Relaxed structures from a DFT study of the aqueous cleavage of the Si-O bond of Si(CH3)3-OSiH3 (a cluster model of a low-k organosilicate) by H3PO4; 3 further explicit waters

They can include metastable forms and fragments. Learned potentials proposed many of the starting structures.

The reactants' complex (3 C, 21 H, 8 O, 1 P and 2 Si atoms, singlet), relaxed in B3LYP-D4 in a continuum of water:
35
pbc="F F F"
C 1.452 3.732 -0.351
Si 0.751 2.121 0.265
C 0.89 1.969 2.114
C -0.986 1.837 -0.328
O 1.685 0.867 -0.405
Si 3.294 0.706 -0.787
O 0.003 -3.703 0.405
P 0.463 -2.264 0.809
O -0.62 -1.613 1.743
O 0.432 -1.463 -0.567
O 1.784 -2.269 1.473
O -2.117 -1.454 -1.781
O -2.987 -1.149 0.799
O -2.135 -4.064 -0.982
H 0.866 4.574 0.055
H 1.416 3.79 -1.451
H 2.499 3.869 -0.032
H 0.525 0.986 2.451
H 0.289 2.748 2.612
H 1.936 2.082 2.443
H -1.033 1.817 -1.428
H -1.643 2.646 0.03
H -1.383 0.884 0.053
H 3.507 -0.704 -1.182
H 3.64 1.608 -1.911
H 4.131 1.041 0.389
H 0.87 -0.563 -0.528
H -1.553 -1.458 1.363
H -1.173 -1.315 -1.559
H -2.287 -0.973 -2.605
H -2.28 -3.18 -1.395
H -2.85 -1.196 -0.177
H -3.602 -1.87 1.007
H -2.913 -4.216 -0.422
H -0.869 -3.826 -0.118

The products' complex (3 C, 21 H, 8 O, 1 P and 2 Si atoms, singlet), relaxed in B3LYP-D4 in a continuum of water:
35
pbc="F F F"
C 1.603 -0.997 -1.007
Si 1.225 0.822 -0.983
C 1.922 1.7 -2.462
C 1.713 1.625 0.62
O -0.537 -0.563 2.855
Si 0.726 -1.525 3.32
O -2.196 1.864 0.488
P -1.763 0.633 -0.367
O -2.898 0.553 -1.434
O -0.464 1.012 -1.149
O -1.576 -0.622 0.431
O -1.085 2.102 2.785
O -1.417 -2.919 -1.072
O -2.667 -1.466 -2.998
H 1.212 -1.468 -1.924
H 1.165 -1.511 -0.139
H 2.695 -1.15 -0.982
H 3.023 1.641 -2.453
H 1.636 2.764 -2.464
H 1.563 1.242 -3.399
H 1.24 1.117 1.474
H 2.806 1.574 0.754
H 1.412 2.685 0.637
H 0.924 -1.282 4.767
H 0.412 -2.957 3.082
H 1.97 -1.186 2.585
H -1.732 1.978 1.4
H -2.814 -0.228 -2.099
H -0.907 -0.643 1.93
H -0.784 1.175 2.954
H -0.271 2.625 2.716
H -1.416 -2.144 -0.461
H -0.481 -3.079 -1.267
H -2.067 -1.286 -3.738
H -2.173 -2.087 -2.399
